Relaxed structures from a DFT study of the aqueous equilibrium [MoO3(OH)]⁻ + C9H7NO ⇌ [MoO3(C9H6NO)(H2O)]⁻; ligand, in any protonation state: 8-hydroxyquinolinate

They can include metastable forms and fragments. Learned potentials proposed many of the starting structures.

A dissolved species (9 C, 8 H, 1 Mo, 1 N and 5 O atoms, charge -1, singlet), relaxed in B3LYP-D4 in a continuum of water:
24
pbc="F F F"
Mo 0.48 2.19 -1.743
O -0.031 0.189 -2.189
C -0.048 -0.758 -1.265
C -0.324 -2.1 -1.506
C -0.314 -3.032 -0.439
C -0.044 -2.656 0.865
C 0.234 -1.293 1.152
C 0.517 -0.772 2.441
C 0.761 0.578 2.598
C 0.728 1.427 1.469
N 0.477 0.966 0.254
C 0.231 -0.359 0.079
H -0.545 -2.428 -2.525
H -0.531 -4.08 -0.662
H -0.042 -3.386 1.677
H 0.534 -1.448 3.301
H 0.977 1.005 3.579
H 0.907 2.501 1.562
O -0.144 2.69 -3.299
O 0.314 3.583 -0.698
O 2.196 2 -1.944
O -1.941 1.991 -1.141
H -2.09 2.069 -0.185
H -2.304 1.123 -1.38

A dissolved species (9 C, 6 H, 1 Mo, 1 N and 4 O atoms, charge -1, singlet), relaxed in B3LYP-D4 in a continuum of water:
21
pbc="F F F"
Mo -2.966 0.726 -0.471
O -2.108 -1.073 -0.065
C -0.797 -1.266 0.118
C -0.216 -2.495 0.388
C 1.189 -2.583 0.567
C 2.013 -1.476 0.481
C 1.445 -0.202 0.204
C 2.167 1.014 0.089
C 1.49 2.189 -0.184
C 0.086 2.164 -0.346
N -0.609 1.043 -0.244
C 0.038 -0.117 0.024
H -0.842 -3.387 0.462
H 1.625 -3.563 0.779
H 3.093 -1.561 0.623
H 3.252 1.01 0.218
H 2.021 3.138 -0.278
H -0.47 3.08 -0.563
O -3.102 1.967 0.742
O -2.782 1.448 -2.044
O -4.526 -0.057 -0.501

A dissolved species (9 C, 8 H, 1 Mo, 1 N and 5 O atoms, charge -1, singlet), relaxed in B3LYP-D4 in a continuum of water:
24
pbc="F F F"
Mo -1.121 -1.614 -2.048
O 0.116 -2.152 -0.42
C 0.413 -1.302 0.55
C 1.177 -1.609 1.671
C 1.433 -0.619 2.652
C 0.95 0.673 2.538
C 0.172 1.027 1.403
C -0.377 2.313 1.16
C -1.111 2.54 0.012
C -1.307 1.486 -0.909
N -0.813 0.275 -0.701
C -0.087 0.031 0.421
H 1.574 -2.62 1.79
H 2.033 -0.894 3.524
H 1.156 1.425 3.302
H -0.21 3.113 1.885
H -1.542 3.519 -0.201
H -1.874 1.637 -1.83
O -0.616 -3.056 -2.9
O -2.631 -2.005 -1.279
O 1.16 -0.788 -2.664
O -1.548 -0.458 -3.289
H 1.833 -1.102 -2.04
H 1.22 0.18 -2.631

A dissolved species (9 C, 8 H, 1 Mo, 1 N and 5 O atoms, charge -1, singlet), relaxed in B3LYP-D4 in a continuum of water:
24
pbc="F F F"
Mo 1.307 -1.593 1.868
O 0.038 -2.122 0.268
C -0.646 -1.221 -0.42
C -1.521 -1.513 -1.462
C -2.204 -0.467 -2.132
C -2.031 0.863 -1.791
C -1.141 1.2 -0.736
C -0.866 2.519 -0.291
C 0.028 2.723 0.742
C 0.661 1.612 1.344
N 0.416 0.372 0.953
C -0.46 0.15 -0.061
H -1.678 -2.553 -1.756
H -2.887 -0.73 -2.944
H -2.563 1.657 -2.318
H -1.365 3.363 -0.775
H 0.259 3.727 1.101
H 1.381 1.742 2.155
O 2.612 -1.2 -0.234
O 2.558 -0.542 2.493
O 0.098 -1.63 3.117
O 2.017 -3.191 1.831
H 2.422 -1.887 -0.892
H 3.563 -1.278 -0.059

A dissolved species with 12 outer waters (9 C, 30 H, 1 Mo, 1 N and 16 O atoms, charge -1, singlet), relaxed in B3LYP-D4 in a continuum of water:
57
pbc="F F F"
Mo -0.968 0.625 -1.273
O -0.079 -1.2 -1.256
C 1.154 -1.438 -0.784
C 1.77 -2.678 -0.793
C 3.072 -2.814 -0.24
C 3.749 -1.744 0.314
C 3.139 -0.459 0.329
C 3.716 0.722 0.864
C 3.012 1.911 0.812
C 1.724 1.936 0.232
N 1.162 0.846 -0.267
C 1.841 -0.326 -0.229
H 1.255 -3.539 -1.221
H 3.541 -3.8 -0.255
H 4.748 -1.866 0.738
H 4.713 0.68 1.31
H 3.431 2.834 1.214
H 1.15 2.863 0.181
O -1.557 1.39 0.188
O -0.44 1.817 -2.416
O -2.382 -0.108 -1.984
O -1.844 -3.437 -3.844
H -1.835 -4.359 -4.142
H -1.887 -3.485 -2.853
O -3.933 -1.764 -0.341
H -3.753 -1.537 0.601
H -3.469 -1.08 -0.872
O 0.431 5.515 0.281
H 1.134 5.816 0.875
H -0.05 4.823 0.796
O -3.319 4.614 2.752
H -2.473 4.26 2.382
H -3.082 5.48 3.116
O 0.446 2.155 3.568
H 1.355 2.034 3.252
H -0.031 1.336 3.283
O -3.469 -1.248 2.363
H -3.414 -2.098 2.825
H -2.59 -0.822 2.509
O 0.192 0.579 -4.941
H -0.016 1.019 -4.093
H 0.283 -0.374 -4.714
O -0.985 3.607 1.684
H -0.431 3.19 2.386
H -1.208 2.855 1.085
O 0.527 -2.142 -4.38
H 0.895 -2.562 -5.171
H -0.321 -2.624 -4.209
O -1.799 -3.368 -1.122
H -1.153 -2.628 -1.132
H -2.628 -2.937 -0.805
O -1.019 0.038 2.57
H -0.367 -0.693 2.443
H -1.141 0.459 1.691
O 0.768 -2.053 2.492
H 1.672 -1.708 2.564
H 0.763 -2.517 1.639

A dissolved species with 12 outer waters (9 C, 30 H, 1 Mo, 1 N and 16 O atoms, charge -1, singlet), relaxed in B3LYP-D4 in a continuum of water:
57
pbc="F F F"
Mo -0.198 -0.645 -1.132
O 0.48 -2.373 -0.38
C 1.466 -2.477 0.524
C 1.89 -3.668 1.087
C 2.94 -3.651 2.044
C 3.557 -2.479 2.439
C 3.139 -1.242 1.874
C 3.672 0.034 2.191
C 3.165 1.161 1.57
C 2.124 1.03 0.624
N 1.611 -0.151 0.312
C 2.094 -1.264 0.914
H 1.416 -4.607 0.797
H 3.261 -4.601 2.478
H 4.361 -2.485 3.178
H 4.476 0.114 2.926
H 3.554 2.155 1.796
H 1.705 1.905 0.125
O -1.093 0.464 -0.104
O 0.695 0.233 -2.343
O -1.413 -1.516 -2.019
O 0.476 3.583 -4.747
H 1.007 3.365 -3.935
H -0.057 4.353 -4.499
O -2.635 -3.666 -0.709
H -2.643 -3.291 0.205
H -2.246 -2.944 -1.248
O 1.031 4.357 -0.458
H 1.692 4.372 0.251
H 0.238 3.916 -0.059
O -0.626 0.337 2.691
H -0.715 0.349 1.714
H 0.188 0.832 2.869
O 1.867 2.763 -2.556
H 1.582 3.303 -1.781
H 1.476 1.874 -2.412
O -3.01 1.823 -2.663
H -2.301 1.625 -3.322
H -3.591 2.453 -3.113
O -0.813 -5.723 -0.733
H -1.479 -4.99 -0.728
H -1.318 -6.51 -0.984
O -1.201 3.121 0.514
H -1.157 2.166 0.27
H -1.25 3.121 1.482
O -3.614 -0.042 0.931
H -2.787 0.167 0.443
H -3.565 0.542 1.721
O -2.648 -2.468 1.791
H -3.02 -1.586 1.533
H -1.732 -2.28 2.049
O -0.954 1.211 -4.423
H -0.511 2.068 -4.625
H -0.357 0.791 -3.769
O -3.067 1.481 3.227
H -3.025 2.431 3.039
H -2.137 1.162 3.131

A dissolved species with 12 outer waters (9 C, 32 H, 1 Mo, 1 N and 17 O atoms, charge -1, singlet), relaxed in B3LYP-D4 in a continuum of water:
60
pbc="F F F"
Mo 0.856 1.36 -0.299
O 0.246 -0.512 -1.092
C 0.051 -1.57 -0.303
C -0.329 -2.826 -0.755
C -0.52 -3.883 0.171
C -0.348 -3.703 1.531
C 0.028 -2.426 2.026
C 0.224 -2.111 3.396
C 0.575 -0.826 3.76
C 0.734 0.162 2.762
N 0.565 -0.109 1.477
C 0.222 -1.368 1.096
H -0.478 -2.993 -1.822
H -0.814 -4.863 -0.211
H -0.499 -4.525 2.234
H 0.09 -2.891 4.15
H 0.728 -0.554 4.805
H 0.998 1.188 3.022
O 0.54 2.1 -1.851
O 0.722 2.663 0.876
O 2.55 0.973 -0.308
O -1.498 1.273 0.008
H -1.854 1.921 0.644
H -2.05 0.46 0.055
O -1.032 -2.16 -4.518
H -1.514 -1.592 -3.869
H -1.223 -3.069 -4.243
O -1.876 2.462 -3.043
H -0.962 2.42 -2.669
H -2.166 1.528 -2.966
O -1.108 5.466 3.338
H -1.664 5.236 4.098
H -1.46 4.92 2.591
O 1.431 -1.282 -3.455
H 0.648 -1.657 -3.915
H 1.045 -0.903 -2.632
O 6.282 -1.459 0.428
H 5.298 -1.518 0.327
H 6.514 -2.204 1.002
O -1.746 3.791 1.274
H -2.098 4.062 0.392
H -0.812 3.516 1.11
O 3.564 -1.585 0.153
H 3.198 -0.69 -0.014
H 3.304 -2.123 -0.632
O -2.785 4.347 -1.241
H -2.534 3.63 -1.878
H -3.753 4.337 -1.221
O 1.336 3.988 3.248
H 0.521 4.523 3.364
H 1.168 3.483 2.423
O -2.041 -0.369 -2.677
H -2.662 -0.638 -1.972
H -1.184 -0.326 -2.192
O 2.877 -3.133 -2.055
H 2.23 -3.773 -1.721
H 2.345 -2.516 -2.621
O -3.131 -0.955 -0.104
H -4.006 -0.907 0.312
H -2.745 -1.791 0.205

A dissolved species with 12 outer waters (9 C, 32 H, 1 Mo, 1 N and 17 O atoms, charge -1, singlet), relaxed in B3LYP-D4 in a continuum of water:
60
pbc="F F F"
Mo 0.6 0.853 0.287
O 0.397 -1.212 -0.081
C 0.618 -2.117 0.866
C 0.506 -3.49 0.687
C 0.778 -4.368 1.766
C 1.151 -3.903 3.015
C 1.266 -2.504 3.234
C 1.629 -1.899 4.465
C 1.695 -0.522 4.559
C 1.399 0.268 3.426
N 1.07 -0.272 2.264
C 0.997 -1.625 2.15
H 0.211 -3.884 -0.287
H 0.687 -5.444 1.597
H 1.356 -4.592 3.837
H 1.85 -2.531 5.329
H 1.967 -0.03 5.493
H 1.435 1.358 3.473
O -0.205 1.219 -1.226
O 0.408 2.273 1.295
O 2.31 0.871 -0.096
O -1.499 0.307 1.16
H -2.142 1.06 1.09
H -1.939 -0.446 0.692
O 1.489 -1.898 -2.498
H 2.056 -1.115 -2.682
H 1.039 -1.672 -1.65
O -3.701 2.65 -2.757
H -3.383 1.731 -2.567
H -4.425 2.806 -2.132
O 3.012 0.431 -2.703
H 2.836 0.637 -1.753
H 3.968 0.287 -2.754
O -1.349 4.284 0.612
H -1.296 4.212 -0.372
H -0.666 3.645 0.921
O -0.16 -2.691 -4.472
H -0.545 -3.526 -4.165
H 0.44 -2.397 -3.733
O -2.024 -0.738 -4.792
H -2.812 -1.134 -5.195
H -1.376 -1.484 -4.701
O 4.289 1.305 1.736
H 3.601 1.074 1.066
H 4.168 0.654 2.444
O 2.659 3.569 2.325
H 1.828 3.169 1.99
H 3.315 2.85 2.203
O -2.798 -1.618 -0.301
H -3.729 -1.694 -0.044
H -2.794 -1.022 -1.093
O -3.27 2.359 0.918
H -3.682 2.254 0.046
H -2.65 3.126 0.811
O -2.524 0.219 -2.288
H -2.337 -0.144 -3.191
H -1.661 0.563 -1.952
O -1.185 3.682 -2.09
H -0.772 2.824 -1.845
H -2.105 3.431 -2.336
